Relaxed structures: Na2Ca2AsP

Superlattices of Na2Ca2AsP and Li2Ca2AsP were built with (100) interfaces. Each has n planes of Na and then n of Li, and n was varied. Indices refer to the conventional cell of the ordered crystal (P-4m2). On the cubic axes of the simpler crystal in which As and P aren't told apart, (100) is of the type {110}. Each stands free: its atoms and lattice relaxed, so the two kinds of layer share one in-plane lattice. The two pure crystals are given unstrained, in the same structure.

NaLiCa2AsP (Pmm2), 1 + 1 superlattice, relaxed in PBEsol:
{"group": "Pmm2", "cell": {"a": 4.688, "b": 4.724, "c": 6.655}, "sites": [["As", "1c", 0.5, 0, 0.2394], ["Ca", "1a", 0, 0, 0.5088], ["Ca", "1d", 0.5, 0.5, 0.9924], ["Li", "1a", 0, 0, 0.0032], ["Na", "1d", 0.5, 0.5, 0.4983], ["P", "1b", 0, 0.5, 0.7579]]}

NaLiCa2AsP (Pmm2), 1 + 1 superlattice, relaxed in r2SCAN+D3(BJ):
{"group": "Pmm2", "cell": {"a": 4.691, "b": 4.726, "c": 6.659}, "sites": [["As", "1c", 0.5, 0, 0.2402], ["Ca", "1a", 0, 0, 0.5082], ["Ca", "1d", 0.5, 0.5, 0.9928], ["Li", "1a", 0, 0, 0.0033], ["Na", "1d", 0.5, 0.5, 0.4985], ["P", "1b", 0, 0.5, 0.757]]}

NaLiCa2AsP (Pm), 2 + 2 superlattice, relaxed in PBEsol:
{"group": "Pm", "cell": {"a": 6.656, "b": 4.724, "c": 9.365, "beta": 90.04}, "sites": [["As", "1b", 0.7382, 0.5, 0.5088], ["As", "1b", 0.7576, 0.5, 0.9921], ["Ca", "1a", 0.4835, 0, 0.5031], ["Ca", "1a", 0.5026, 0, 0.9971], ["Ca", "1b", 0.0197, 0.5, 0.7529], ["Ca", "1b", 0.9967, 0.5, 0.247], ["Li", "1a", 0.0098, 0, 0.9989], ["Li", "1b", 0.5142, 0.5, 0.7517], ["Na", "1a", 0.9912, 0, 0.5022], ["Na", "1b", 0.4914, 0.5, 0.2475], ["P", "1a", 0.2378, 0, 0.2417], ["P", "1a", 0.2574, 0, 0.7569]]}

NaLiCa2AsP (Pm), 2 + 2 superlattice, relaxed in r2SCAN+D3(BJ):
{"group": "Pm", "cell": {"a": 6.659, "b": 4.727, "c": 9.371, "beta": 90.03}, "sites": [["As", "1b", 0.739, 0.5, 0.5081], ["As", "1b", 0.7568, 0.5, 0.9927], ["Ca", "1a", 0.4845, 0, 0.5028], ["Ca", "1a", 0.5023, 0, 0.9973], ["Ca", "1b", 0.0184, 0.5, 0.7527], ["Ca", "1b", 0.9968, 0.5, 0.2473], ["Li", "1a", 0.0093, 0, 0.9989], ["Li", "1b", 0.5142, 0.5, 0.7515], ["Na", "1a", 0.9919, 0, 0.5022], ["Na", "1b", 0.4916, 0.5, 0.2476], ["P", "1a", 0.2386, 0, 0.2424], ["P", "1a", 0.2567, 0, 0.7564]]}

Li2Ca2AsP (P-4m2), relaxed in PBEsol:
{"group": "P-4m2", "cell": {"a": 4.602, "c": 6.511}, "sites": [["As", "1b", 0.5, 0.5, 0], ["Ca", "2g", 0, 0.5, 0.7418], ["Li", "2g", 0, 0.5, 0.2474], ["P", "1d", 0, 0, 0.5]]}

Li2Ca2AsP (P-4m2), relaxed in r2SCAN+D3(BJ):
{"group": "P-4m2", "cell": {"a": 4.611, "c": 6.522}, "sites": [["As", "1b", 0.5, 0.5, 0], ["Ca", "2g", 0, 0.5, 0.7422], ["Li", "2g", 0, 0.5, 0.2473], ["P", "1d", 0, 0, 0.5]]}
